Relaxed structures from a DFT study of interstitial Ti in Al2Ti (Cmmm)

They can include metastable forms and reference structures, such as a clean host or a free molecule. Learned potentials proposed many of the starting structures, and made any amorphous part.

A periodic cell (Al64Ti33), relaxed in r2SCAN:
97
Lattice="-7.8275 0 7.9828 -7.8275 0 -7.9828 7.8275 -12.0748 0" pbc="T T T"
Al -0.046 -12.072 -5.963
Al -1.964 -9.974 -6.008
Al -3.939 -8.12 -6.007
Al -1.981 -6.047 -6.008
Al -3.95 -3.951 -6.012
Al -5.917 -2.118 -6.001
Ti -1.985 -4.16 -4.055
Al 1.929 -12.068 -4.016
Ti -3.928 -10.171 -4.012
Ti -0.026 -10.178 -3.973
Ti -5.898 -7.896 -4.031
Ti -1.974 -7.929 -4.036
Al -3.946 -6.034 -4.035
Ti -5.919 -4.152 -4.021
Ti -7.856 -1.9 -3.981
Ti -3.98 -1.924 -4.007
Al -9.806 -0.001 -4.012
Al -3.87 -12.072 -2.014
Al -0.036 -12.073 -2.012
Al -1.984 -9.983 -2.016
Al 1.937 -9.99 -2.015
Al -5.817 -9.716 -2.015
Al -7.856 -8.069 -2.005
Al -3.883 -8.054 -2.024
Al -0.024 -8.119 -2.022
Al -5.901 -6.038 -2.016
Al -1.973 -6.032 -2.03
Al 1.922 -6.049 -2.016
Al -7.849 -3.962 -2.019
Al -3.982 -4.01 -2.014
Al -0.033 -4.005 -2.017
Al -2.06 -2.295 -2.031
Al -9.813 -2.099 -2.007
Al -5.891 -2.079 -2.016
Al -3.911 0 -2.017
Ti -7.834 -10.277 -0.141
Ti -0.023 -10.166 -0.058
Ti -7.827 -1.907 -0.065
Ti -0.014 -1.799 -0.137
Al 1.935 -12.068 -0.015
Ti -3.931 -10.156 -0.022
Ti 3.872 -10.166 -0.017
Ti -9.808 -7.897 0.004
Ti -5.884 -7.897 0.002
Ti -1.975 -7.931 -0.012
Ti 1.917 -7.934 -0.003
Al -0.032 -6.053 -0.017
Al -7.84 -6.028 -0.001
Al -3.931 -6.039 -0.013
Al 3.879 -6.042 0.001
Ti -5.883 -4.156 -0.013
Ti -1.983 -4.171 -0.007
Ti 1.914 -4.192 -0.01
Ti -9.801 -4.14 0.017
Ti -11.785 -1.915 -0.032
Ti -3.956 -1.912 -0.011
Al -9.805 -0.024 0.011
Al -2.053 -0.001 0.227
Al -5.833 -12.065 0.322
Al -7.883 -0.012 1.939
Al 3.908 -12.072 1.97
Al -5.905 -9.963 1.99
Al -1.964 -9.98 1.982
Al 1.91 -9.967 1.97
Al -7.85 -8.132 1.958
Al -3.929 -8.117 1.979
Al -0.032 -8.13 1.996
Al -5.892 -6.038 1.977
Al -1.98 -6.04 1.976
Al 1.927 -6.038 1.975
Al -3.933 -3.961 1.976
Al -7.839 -3.946 1.994
Al -0.032 -3.948 1.956
Ti -9.797 -2.093 1.954
Al -5.917 -2.114 1.971
Al -1.964 -2.103 1.974
Al -11.725 -0.016 1.982
Al 2 -12.068 3.654
Al -9.875 -0.025 3.715
Ti -3.95 -10.155 3.98
Ti -5.897 -7.932 3.957
Ti -1.98 -7.901 3.969
Al -7.845 -6.049 3.953
Al -3.931 -6.045 3.965
Al -0.029 -6.029 3.968
Ti -5.875 -4.19 3.961
Ti -1.975 -4.146 3.953
Ti -3.929 -1.908 3.963
Ti -0.007 -10.264 4.106
Ti -7.815 -1.801 4.108
Al -1.08 -12.064 5.966
Al -2.056 -9.763 5.98
Al -3.983 -8.065 5.976
Al -1.97 -6.028 5.98
Al -3.886 -4.026 5.964
Al -5.82 -2.361 5.963
Al -6.557 -0.004 5.983

A periodic cell (Al64Ti33), relaxed in r2SCAN:
97
Lattice="-7.8275 0 7.9828 -7.8275 0 -7.9828 7.8275 -12.0748 0" pbc="T T T"
Al 0.001 -12.059 -6.001
Al -1.957 -9.983 -5.987
Al -3.91 -8.146 -5.969
Al -5.845 -6.045 -5.993
Al -5.877 -2.048 -5.986
Al -1.957 -6.272 -5.782
Al -4.065 -3.923 -5.788
Al 1.957 -12.054 -3.993
Al -1.957 -12.04 -4.024
Ti -3.924 -10.185 -3.984
Ti 0.011 -10.185 -3.984
Ti -5.871 -7.946 -3.993
Ti -5.871 -4.171 -3.993
Ti -1.957 -4.158 -3.959
Ti -7.813 -1.848 -4.039
Ti -1.957 -7.996 -3.889
Al -3.921 -6.075 -3.924
Al 0.007 -6.075 -3.925
Ti -3.928 -1.848 -3.947
Al -7.676 -3.923 -2.197
Al -9.784 -1.928 -2.137
Al -3.923 -12.07 -1.998
Al 0.009 -12.071 -1.998
Al 3.912 -12.059 -1.985
Al -5.878 -9.995 -1.986
Al -1.957 -10.011 -1.97
Al 1.964 -9.995 -1.986
Al -7.832 -8.146 -2.018
Al -3.936 -8.13 -1.962
Al 0.022 -8.13 -1.962
Al -5.896 -6.045 -1.993
Al -1.957 -6.037 -1.964
Al -3.931 -3.945 -1.984
Al 0.018 -3.945 -1.984
Al -1.957 -2.083 -1.985
Al -5.864 -2.048 -2
Ti -9.785 -4.175 -0.926
Al -1.957 -12.07 -0.002
Al 5.871 -12.069 -0.002
Ti -7.836 -10.178 -0.002
Ti -3.927 -10.194 -0.002
Ti 0.013 -10.194 -0.002
Ti 3.922 -10.178 -0.002
Ti -9.784 -7.901 -0.002
Ti -5.91 -7.91 -0.002
Ti -1.957 -7.926 -0.002
Ti 1.996 -7.911 -0.002
Al -11.661 -5.991 -0.001
Al -7.908 -5.991 -0.002
Al -3.939 -6.022 -0.002
Al 0.025 -6.022 -0.002
Ti -5.943 -4.138 -0.002
Ti -1.957 -4.14 -0.002
Ti 2.03 -4.139 -0.002
Ti -11.667 -1.954 -0.002
Ti -7.902 -1.954 -0.002
Ti -3.916 -1.884 -0.002
Ti 0.002 -1.884 -0.002
Al -13.689 -0.011 -0.002
Al -5.88 -0.011 -0.002
Ti -9.784 -4.173 0.922
Al -3.923 -12.071 1.995
Al 0.009 -12.071 1.994
Al 3.913 -12.059 1.981
Al -5.878 -9.995 1.982
Al -1.957 -10.011 1.966
Al 1.964 -9.995 1.982
Al -7.832 -8.146 2.014
Al -3.936 -8.129 1.958
Al 0.022 -8.13 1.958
Al -5.896 -6.045 1.989
Al -1.957 -6.037 1.96
Al -3.931 -3.945 1.981
Al 0.017 -3.945 1.981
Al -1.957 -2.083 1.981
Al -5.864 -2.048 1.997
Al -9.784 -1.928 2.133
Al -7.676 -3.922 2.194
Ti -1.957 -7.996 3.885
Al -3.921 -6.075 3.921
Al 0.008 -6.075 3.921
Ti -3.928 -1.848 3.944
Al 1.957 -12.053 3.99
Al -1.957 -12.039 4.02
Ti -3.924 -10.185 3.981
Ti 0.011 -10.185 3.981
Ti -5.871 -7.946 3.99
Ti -5.871 -4.171 3.989
Ti -1.957 -4.158 3.956
Ti -7.813 -1.848 4.035
Al -1.957 -6.273 5.778
Al -4.066 -3.922 5.785
Al 0.001 -12.059 5.998
Al -1.957 -9.983 5.983
Al -3.909 -8.146 5.965
Al -5.845 -6.045 5.99
Al -5.877 -2.048 5.982

A periodic cell (Al96Ti49), relaxed in r2SCAN:
145
Lattice="-7.8275 0 11.9742 -7.8275 0 -11.9742 7.8275 -12.0748 0" pbc="T T T"
Al -2.002 -9.93 -9.98
Al -5.869 -2.454 -9.979
Al -8.302 0 -9.979
Ti 0.071 -10.243 -8.061
Ti -7.756 -1.831 -8.062
Ti -1.96 -7.919 -7.979
Al -3.907 -6.054 -7.974
Ti -5.869 -4.218 -7.945
Al -9.84 0 -7.907
Al -5.869 0 -7.538
Al -1.941 -9.983 -6.004
Al 1.958 -9.943 -5.952
Al -3.91 -8.12 -5.985
Al -0.003 -8.12 -5.991
Al -5.869 -6.053 -5.976
Al -1.955 -6.037 -5.986
Al -7.831 -3.954 -5.991
Al -3.907 -3.954 -5.991
Al -9.769 -2.092 -6.004
Al -5.869 -2.131 -5.952
Al -7.889 0 -5.942
Ti -3.899 -10.175 -4.021
Ti -0.012 -10.175 -3.964
Ti 3.929 -10.175 -3.964
Ti -5.869 -7.924 -3.985
Ti -1.955 -7.931 -3.992
Ti 1.958 -7.924 -4
Al -7.831 -6.037 -3.992
Al -3.907 -6.037 -3.992
Al -0.004 -6.037 -3.992
Ti -5.869 -4.15 -4
Ti -9.783 -4.143 -3.992
Ti -1.955 -4.143 -3.992
Ti -11.726 -1.899 -4.021
Ti -7.84 -1.899 -3.964
Ti -3.899 -1.899 -3.963
Al -9.783 0 -3.993
Al -5.869 0 -4.019
Al -1.97 -9.982 -1.982
Al 1.958 -9.988 -2.007
Al -5.869 -9.943 -2.033
Al -7.831 -8.12 -1.994
Al -3.907 -8.12 -1.994
Al -0.001 -8.12 -2
Al 3.917 -8.12 -2
Al 1.958 -6.053 -2.008
Al -9.783 -6.037 -1.999
Al -5.869 -6.021 -2.009
Al -1.955 -6.037 -1.999
Al -11.735 -3.954 -1.994
Al -7.829 -3.954 -2
Al -3.91 -3.954 -2
Al -0.004 -3.954 -1.994
Al -9.797 -2.092 -1.982
Al -5.869 -2.087 -2.007
Al -1.941 -2.092 -1.981
Al -11.676 0 -2.044
Al -7.807 0 -2.007
Al -3.932 0 -2.007
Al -13.696 0 -0.45
Al -9.726 0.001 -0.079
Al -2.013 0 -0.078
Ti 0.027 -10.174 -0.019
Ti 3.888 -10.174 -0.018
Ti -9.788 -7.919 -0.006
Ti -5.869 -7.857 -0.039
Ti -1.95 -7.918 -0.006
Ti 1.958 -7.935 -0.007
Al -0.004 -6.054 -0.01
Al -7.831 -6.021 -0.011
Al -3.907 -6.02 -0.011
Ti -9.778 -4.156 -0.006
Ti -1.96 -4.156 -0.006
Ti 1.958 -4.217 -0.039
Ti -5.869 -4.14 -0.007
Ti -7.8 -1.901 -0.019
Ti -3.939 -1.9 -0.019
Al -5.87 0 0.011
Ti -7.756 -10.244 0.077
Ti -3.982 -10.243 0.076
Ti -11.809 -1.831 0.076
Ti 0.072 -1.83 0.077
Al 1.958 -10.001 1.995
Al -1.91 -9.929 1.995
Al -5.869 -9.62 1.995
Al 0.017 -8.113 1.995
Al 3.899 -8.113 1.995
Al -7.869 -8.047 1.995
Al -3.87 -8.047 1.994
Al 1.958 -6.059 1.995
Al -9.783 -6.037 1.995
Al -5.869 -6.016 1.995
Al -1.956 -6.037 1.995
Al -11.698 -4.027 1.995
Al -7.81 -3.962 1.994
Al -3.928 -3.961 1.994
Al -0.041 -4.027 1.995
Al -9.737 -2.145 1.994
Al -5.87 -2.073 1.995
Al -2.002 -2.144 1.995
Ti -13.696 0.001 1.993
Al -11.262 0 1.995
Al -7.845 0 1.995
Al -3.895 0 1.995
Ti -3.981 -10.243 3.913
Ti -11.809 -1.832 3.913
Ti 0.027 -10.174 4.008
Ti 3.888 -10.174 4.008
Ti -5.869 -7.857 4.029
Ti -1.951 -7.918 3.995
Ti 1.958 -7.934 3.997
Al -0.004 -6.054 4
Al -7.831 -6.021 4
Al -3.907 -6.02 4
Ti -9.778 -4.156 3.995
Ti -1.961 -4.156 3.995
Ti -5.869 -4.14 3.996
Ti -7.801 -1.901 4.008
Ti -3.939 -1.9 4.008
Al -5.87 0 3.979
Al -9.726 0 4.068
Al -1.97 -9.983 5.971
Al 1.958 -9.988 5.996
Al -3.907 -8.12 5.983
Al -0.001 -8.12 5.99
Al -5.869 -6.021 5.998
Al -1.956 -6.037 5.988
Al -7.828 -3.954 5.99
Al -3.91 -3.954 5.99
Al -9.797 -2.092 5.971
Al -5.87 -2.087 5.997
Al -11.677 0 6.033
Al -7.807 0 5.996
Al -3.932 0 5.996
Ti -0.013 -10.175 7.953
Ti -1.956 -7.931 7.982
Al -3.907 -6.037 7.982
Ti -5.869 -4.15 7.989
Ti -7.84 -1.9 7.953
Al -9.783 0 7.982
Al -5.869 0 8.008
Al -5.869 -2.132 9.941
Al -7.89 0 9.931
Al -1.941 -9.982 9.993
Al -3.907 -6.054 11.964

A periodic cell (Al96Ti49), relaxed in r2SCAN:
145
Lattice="-7.8275 0 11.9742 -7.8275 0 -11.9742 7.8275 -12.0748 0" pbc="T T T"
Al 0.014 -12.073 -9.974
Al -1.957 -9.993 -9.98
Al -5.888 -2.119 -9.987
Al -1.957 -12.073 -7.985
Ti -0.005 -10.176 -7.984
Ti -1.957 -7.943 -7.973
Al -3.915 -6.05 -7.982
Ti -5.868 -4.155 -7.986
Ti -7.832 -1.896 -7.984
Al 1.905 -12.073 -7.89
Al -0.069 -12.073 -5.95
Al -1.957 -10.032 -5.957
Al 1.97 -9.981 -6.001
Al -3.917 -8.119 -5.996
Al 0.004 -8.119 -5.996
Al -5.87 -6.036 -5.99
Al -1.957 -6.047 -5.986
Al -7.824 -3.954 -5.996
Al -3.911 -3.966 -5.992
Al -5.857 -2.091 -6.002
Al -9.784 -2.04 -5.957
Al -11.671 0.001 -5.95
Al 2.022 -12.073 -4.079
Ti 3.93 -10.176 -4.004
Ti -4.006 -10.132 -4.021
Ti 0.093 -10.132 -4.021
Ti -5.885 -7.918 -3.993
Ti -1.957 -7.921 -4.014
Ti 1.972 -7.919 -3.993
Al -7.827 -6.029 -3.995
Al -3.913 -6.043 -3.995
Al 0 -6.043 -3.995
Ti -9.784 -4.151 -4.014
Ti -5.856 -4.154 -3.993
Ti -1.957 -4.152 -3.999
Ti -7.734 -1.94 -4.021
Ti -3.898 -1.896 -4.004
Ti -9.784 0.001 -3.894
Al -1.957 -9.806 -2.111
Al -9.784 -2.266 -2.111
Al -12.014 0.001 -2.129
Al -7.554 0.001 -2.129
Al 3.916 -12.073 -2.004
Al -5.895 -9.966 -1.979
Al 1.982 -9.966 -1.979
Al -7.838 -8.111 -1.994
Al -3.943 -8.101 -1.987
Al 0.03 -8.101 -1.987
Al 3.925 -8.111 -1.994
Al -9.784 -6.034 -2.003
Al -5.87 -6.036 -1.992
Al -1.957 -6.038 -2.003
Al 1.957 -6.036 -1.993
Al -11.771 -3.971 -1.987
Al -7.798 -3.971 -1.987
Al -3.902 -3.961 -1.994
Al -0.011 -3.961 -1.994
Al -5.846 -2.106 -1.979
Al -1.957 -2.082 -1.999
Al -9.784 0.001 -1.154
Al -5.906 -12.073 -0.015
Al 5.871 -12.073 0.002
Ti -3.824 -10.278 0.026
Ti -0.089 -10.278 0.026
Ti -7.842 -10.178 0
Ti 3.929 -10.178 0
Ti -9.784 -7.921 -0.004
Ti -5.879 -7.918 0.001
Ti -1.957 -7.918 -0.01
Ti 1.966 -7.918 0.001
Al -11.739 -6.035 -0.002
Al -7.829 -6.035 -0.002
Al -3.911 -6.037 -0.002
Al -0.002 -6.038 -0.002
Ti -9.784 -4.154 -0.01
Ti -5.862 -4.154 0.001
Ti -1.957 -4.152 -0.004
Ti 1.949 -4.154 0.001
Ti -3.899 -1.894 0
Ti -0.014 -1.894 0
Ti -11.651 -1.794 0.026
Ti -7.917 -1.794 0.026
Al -5.835 0.001 -0.015
Al -9.784 0.001 1.164
Al 3.9 -12.073 2.001
Al -5.888 -9.953 1.988
Al 1.975 -9.953 1.988
Al -7.837 -8.115 1.993
Al -3.939 -8.092 1.991
Al 0.026 -8.092 1.991
Al 3.924 -8.115 1.993
Al -9.784 -6.043 1.997
Al -5.87 -6.036 1.99
Al -1.957 -6.029 1.997
Al 1.957 -6.036 1.99
Al -11.767 -3.98 1.991
Al -7.801 -3.98 1.991
Al -3.904 -3.957 1.993
Al -0.009 -3.957 1.993
Al -5.853 -2.119 1.988
Al -1.957 -2.079 1.994
Al -4.227 -12.073 2.094
Al 0.314 -12.073 2.094
Al -1.957 -9.77 2.098
Al -9.784 -2.302 2.098
Al -1.957 -12.073 3.97
Ti -3.943 -10.167 4.007
Ti 0.03 -10.167 4.007
Ti 3.919 -10.176 3.99
Ti -5.868 -7.917 3.988
Ti -1.956 -7.882 4.013
Ti 1.955 -7.917 3.988
Al -7.826 -6.05 3.992
Al -3.915 -6.022 3.992
Al 0.002 -6.022 3.992
Ti -9.784 -4.191 4.013
Ti -5.872 -4.155 3.988
Ti -1.957 -4.129 4.001
Ti -11.771 -1.905 4.007
Ti -7.797 -1.905 4.007
Ti -3.908 -1.896 3.99
Al 2.009 -12.073 4.084
Al -3.871 -12.073 5.973
Al -1.957 -9.975 5.972
Al 1.944 -9.982 5.973
Al -3.911 -8.107 5.983
Al -0.002 -8.107 5.983
Al -5.87 -6.036 5.984
Al -1.956 -6.025 5.988
Al -7.83 -3.966 5.983
Al -3.917 -3.954 5.978
Al -9.784 -2.097 5.972
Al -5.884 -2.091 5.973
Al -7.87 0.001 5.973
Al -5.935 0.001 7.895
Ti -0.015 -10.176 7.97
Ti -1.956 -7.92 7.976
Al -3.913 -6.03 7.979
Ti -5.885 -4.154 7.981
Ti -7.843 -1.896 7.97
Ti -4.007 -1.94 7.953
Al -9.784 0.001 7.983
Al -0.002 -12.073 9.97
Al -1.957 -9.99 9.976
Al -5.895 -2.106 9.995

A periodic cell (Al96Ti49), relaxed in r2SCAN:
145
Lattice="-7.8275 0 11.9742 -7.8275 0 -11.9742 7.8275 -12.0748 0" pbc="T T T"
Al -0.022 -12.073 -9.983
Al -1.966 -9.99 -9.977
Al -5.967 -2.322 -9.985
Ti -0.029 -10.171 -7.968
Ti -1.963 -7.925 -7.975
Al -3.913 -6.043 -7.978
Ti -5.873 -4.175 -7.972
Ti -7.856 -1.902 -7.969
Al -9.797 0.001 -7.989
Al 1.861 -12.073 -7.688
Al -3.913 -12.073 -5.981
Al -1.956 -9.983 -5.98
Al 1.969 -9.963 -5.991
Al -3.913 -8.104 -5.985
Al -0.003 -8.112 -5.989
Al -5.87 -6.037 -5.985
Al -1.957 -6.037 -5.985
Al -7.83 -3.961 -5.989
Al -3.913 -3.947 -6.009
Al -9.783 -2.09 -5.981
Al -5.858 -2.11 -5.991
Al -3.913 0.001 -5.965
Al -7.911 0.001 -5.943
Ti 0.016 -10.165 -4
Ti 3.915 -10.177 -3.98
Ti -3.913 -10.139 -4.023
Ti -5.869 -7.915 -3.983
Ti -1.958 -7.916 -3.983
Ti 1.962 -7.93 -4.004
Al -7.827 -6.036 -3.994
Al -3.913 -6.033 -3.992
Al 0.001 -6.036 -3.994
Ti -9.786 -4.157 -3.982
Ti -5.865 -4.142 -4.004
Ti -1.962 -4.142 -4.004
Ti -11.74 -1.933 -4.024
Ti -7.812 -1.908 -4
Ti -3.913 -1.896 -3.98
Al -5.862 0.001 -4.025
Al -9.793 0.001 -3.942
Al -5.83 -9.99 -2.003
Al -1.996 -9.99 -2.003
Al 1.971 -9.987 -2.006
Al -7.827 -8.127 -2.003
Al -3.913 -8.144 -1.977
Al 0.001 -8.127 -2.003
Al 3.914 -8.119 -2.005
Al -9.786 -6.046 -2.004
Al -5.868 -6.027 -2.004
Al -1.959 -6.027 -2.004
Al 1.96 -6.046 -2.004
Al -3.913 -3.953 -2.004
Al -11.741 -3.927 -1.978
Al -7.827 -3.945 -2.003
Al 0 -3.945 -2.003
Al -9.823 -2.082 -2.004
Al -5.856 -2.086 -2.006
Al -1.97 -2.086 -2.006
Ti -11.74 0.001 -2.033
Al -7.742 0.001 -2.04
Al -3.913 0.001 -2.003
Al -5.964 -12.073 -0.316
Al -9.689 0.001 -0.318
Ti -7.872 -10.162 -0.015
Ti 0.045 -10.161 -0.015
Ti 3.914 -10.181 -0.008
Ti -9.79 -7.929 -0.011
Ti -5.881 -7.89 -0.02
Ti -1.945 -7.89 -0.02
Ti 1.964 -7.928 -0.011
Al -7.827 -6.036 -0.016
Al -3.913 -6.027 -0.014
Al 0.001 -6.036 -0.016
Ti -9.773 -4.182 -0.02
Ti 1.947 -4.182 -0.02
Ti -5.864 -4.144 -0.01
Ti -1.962 -4.144 -0.01
Ti -7.782 -1.911 -0.014
Ti -3.914 -1.892 -0.008
Ti -0.044 -1.91 -0.015
Al -5.853 0.001 0
Al -1.974 0.001 0
Ti -3.912 -10.254 0.124
Ti -11.741 -1.819 0.124
Al -2.735 -12.073 1.992
Al 3.914 -12.073 1.995
Al 1.967 -9.989 1.997
Al -5.967 -9.751 1.989
Al -1.859 -9.749 1.989
Al -7.884 -8.061 1.997
Al -3.913 -8.085 1.99
Al 0.058 -8.06 1.997
Al 3.914 -8.124 1.996
Al -9.794 -6.037 1.994
Al -5.86 -6.036 1.994
Al -1.966 -6.035 1.994
Al 1.968 -6.037 1.994
Al -11.741 -3.988 1.991
Al -7.77 -4.013 1.997
Al -0.056 -4.012 1.997
Al -3.913 -3.949 1.996
Al -9.687 -2.323 1.99
Al -5.861 -2.083 1.998
Al -1.966 -2.083 1.997
Al -12.915 0.001 1.993
Al -7.803 0.001 1.99
Ti -3.912 -10.28 3.869
Ti -11.741 -1.792 3.869
Ti 0.03 -10.171 4.005
Ti 3.914 -10.183 3.999
Ti -5.874 -7.898 4.002
Ti -1.952 -7.898 4.002
Ti 1.964 -7.925 3.999
Al -7.827 -6.037 4.002
Al -3.913 -6.03 3.996
Al 0.001 -6.036 4.002
Ti -9.78 -4.175 4.002
Ti -5.864 -4.148 3.999
Ti -1.963 -4.148 3.999
Ti -7.798 -1.901 4.005
Ti -3.913 -1.889 3.999
Al -5.857 0.001 3.985
Al -9.687 0.001 4.287
Al -1.968 -9.963 5.984
Al 1.957 -9.983 5.994
Al -3.913 -8.126 5.965
Al 0.004 -8.112 5.986
Al -5.87 -6.035 5.99
Al -1.957 -6.035 5.99
Al -7.823 -3.961 5.986
Al -3.913 -3.968 5.989
Al -9.795 -2.11 5.983
Al -5.87 -2.089 5.994
Al -7.742 0.001 6.031
Al -9.791 0.001 7.949
Ti -0.014 -10.164 7.974
Ti -1.961 -7.93 7.971
Al -3.913 -6.04 7.983
Ti -5.868 -4.157 7.992
Ti -7.841 -1.908 7.974
Al -5.861 0.001 8.033
Al -7.911 0.001 9.935
Al -1.97 -9.987 9.968
Al -5.83 -2.082 9.971
Al -3.913 -6.046 11.96

A periodic cell (Al96Ti49), relaxed in r2SCAN:
145
Lattice="-7.8275 0 11.9742 -7.8275 0 -11.9742 7.8275 -12.0748 0" pbc="T T T"
Al -2.037 -9.757 -9.987
Al -5.777 -2.331 -9.992
Al -8.966 0.001 -9.992
Al -6.618 0.001 -10.007
Ti 0.016 -10.284 -8.118
Ti -7.811 -1.789 -8.118
Ti -1.95 -7.897 -7.976
Al -3.901 -6.036 -7.983
Ti -5.851 -4.177 -7.98
Al -9.871 0.001 -7.705
Al -5.759 0.001 -7.701
Al -1.924 -9.961 -6.002
Al 1.963 -9.963 -6.001
Al -3.908 -8.102 -6.001
Al 0.018 -8.121 -6.022
Al -5.859 -6.038 -5.995
Al -1.942 -6.025 -5.996
Al -7.809 -3.951 -6.022
Al -3.892 -3.957 -5.997
Al -9.752 -2.111 -6.002
Al -5.865 -2.109 -6.001
Al -7.815 0.001 -5.974
Ti 0.023 -10.168 -3.995
Ti 3.925 -10.174 -4.005
Ti -3.893 -10.128 -4.028
Ti -5.864 -7.917 -3.994
Ti -1.932 -7.909 -4.019
Ti 1.96 -7.93 -4.015
Al -7.813 -6.04 -4.005
Al -3.9 -6.029 -4.003
Al 0.014 -6.032 -4.005
Ti -9.76 -4.164 -4.019
Ti -5.868 -4.143 -4.015
Ti -1.935 -4.14 -3.993
Ti -11.721 -1.944 -4.028
Ti -7.804 -1.905 -3.995
Ti -3.902 -1.899 -4.005
Al -9.77 0.001 -4.039
Al -5.863 0.001 -4.034
Ti -11.639 0.001 -2.064
Al -3.981 0.001 -2.051
Al -5.822 -9.996 -2.02
Al -1.963 -9.986 -2.02
Al 1.962 -9.988 -2.017
Al -7.804 -8.147 -1.991
Al -3.891 -8.119 -2.016
Al 0.005 -8.122 -2.016
Al 3.918 -8.122 -2.015
Al -9.77 -6.043 -2.016
Al -5.856 -6.027 -2.016
Al -1.943 -6.03 -2.016
Al 1.971 -6.046 -2.016
Al -11.718 -3.954 -2.016
Al -7.822 -3.951 -2.016
Al -3.91 -3.95 -2.014
Al 0.024 -3.926 -1.991
Al -9.79 -2.087 -2.02
Al -5.865 -2.085 -2.017
Al -1.939 -2.102 -2.011
Al -7.833 0.001 -2.016
Al -13.579 0.001 -0.333
Al -2.045 0.001 -0.306
Ti 0.02 -10.174 -0.017
Ti 3.895 -10.168 -0.03
Ti -3.866 -10.13 -0.015
Ti -9.776 -7.907 -0.031
Ti -5.852 -7.893 -0.033
Ti -1.934 -7.91 -0.019
Ti 1.96 -7.929 -0.022
Al -7.814 -6.034 -0.022
Al -3.901 -6.029 -0.03
Al 0.014 -6.039 -0.022
Ti -9.761 -4.163 -0.019
Ti -1.948 -4.166 -0.031
Ti 1.975 -4.18 -0.033
Ti -5.868 -4.144 -0.022
Ti -11.694 -1.943 -0.015
Ti -7.807 -1.899 -0.017
Ti -3.933 -1.905 -0.03
Al -9.776 0.001 -0.022
Al -5.871 0.001 -0.011
Ti -7.826 -10.277 0.114
Ti 0.002 -1.796 0.115
Al -1.93 -9.99 1.982
Al 1.964 -9.991 1.985
Al -5.777 -9.741 1.983
Al -7.82 -8.083 1.986
Al -3.848 -8.056 1.984
Al 0.017 -8.121 1.985
Al 3.873 -8.065 1.984
Al -9.762 -6.042 1.983
Al -5.868 -6.035 1.982
Al -1.934 -6.03 1.983
Al 1.96 -6.038 1.982
Al -11.675 -4.017 1.984
Al -7.811 -3.952 1.985
Al -3.955 -4.008 1.984
Al 0.007 -3.989 1.986
Al -2.037 -2.316 1.988
Al -9.758 -2.083 1.982
Al -5.864 -2.082 1.985
Al -11.699 0.001 1.986
Al -7.819 0.001 1.978
Al -3.914 0.001 1.983
Ti -3.872 -10.169 3.995
Ti 0.013 -10.185 3.986
Ti 3.895 -10.169 3.998
Ti -5.852 -7.896 3.994
Ti -1.939 -7.925 3.981
Ti 1.964 -7.924 3.987
Al -7.814 -6.029 3.986
Al -3.901 -6.037 3.991
Al 0.013 -6.044 3.986
Ti -1.95 -4.176 3.998
Ti -9.766 -4.148 3.981
Ti -5.863 -4.149 3.987
Ti -11.7 -1.904 3.995
Ti -7.814 -1.887 3.986
Ti -3.933 -1.903 3.998
Al -9.759 0.001 3.978
Al -5.87 0.001 3.97
Al -1.938 -9.984 5.979
Al 1.954 -9.983 5.983
Al -3.892 -8.116 5.977
Al 0.01 -8.114 5.977
Al -5.859 -6.035 5.979
Al -1.942 -6.048 5.978
Al -7.818 -3.959 5.977
Al -3.908 -3.971 5.973
Al -9.765 -2.089 5.979
Al -5.873 -2.09 5.983
Al -11.65 0.001 6.017
Al -7.81 0.001 5.983
Al -3.985 0.001 6.019
Ti 0.004 -10.171 7.948
Ti -7.823 -1.901 7.948
Ti -1.935 -7.933 7.981
Al -3.9 -6.044 7.972
Ti -5.864 -4.155 7.98
Al -9.768 0.001 8.004
Al -5.849 0.001 8.027
Al -7.813 0.001 9.941
Al -1.939 -9.971 9.963
Al -5.822 -2.077 9.954
Al -3.9 -6.044 11.944
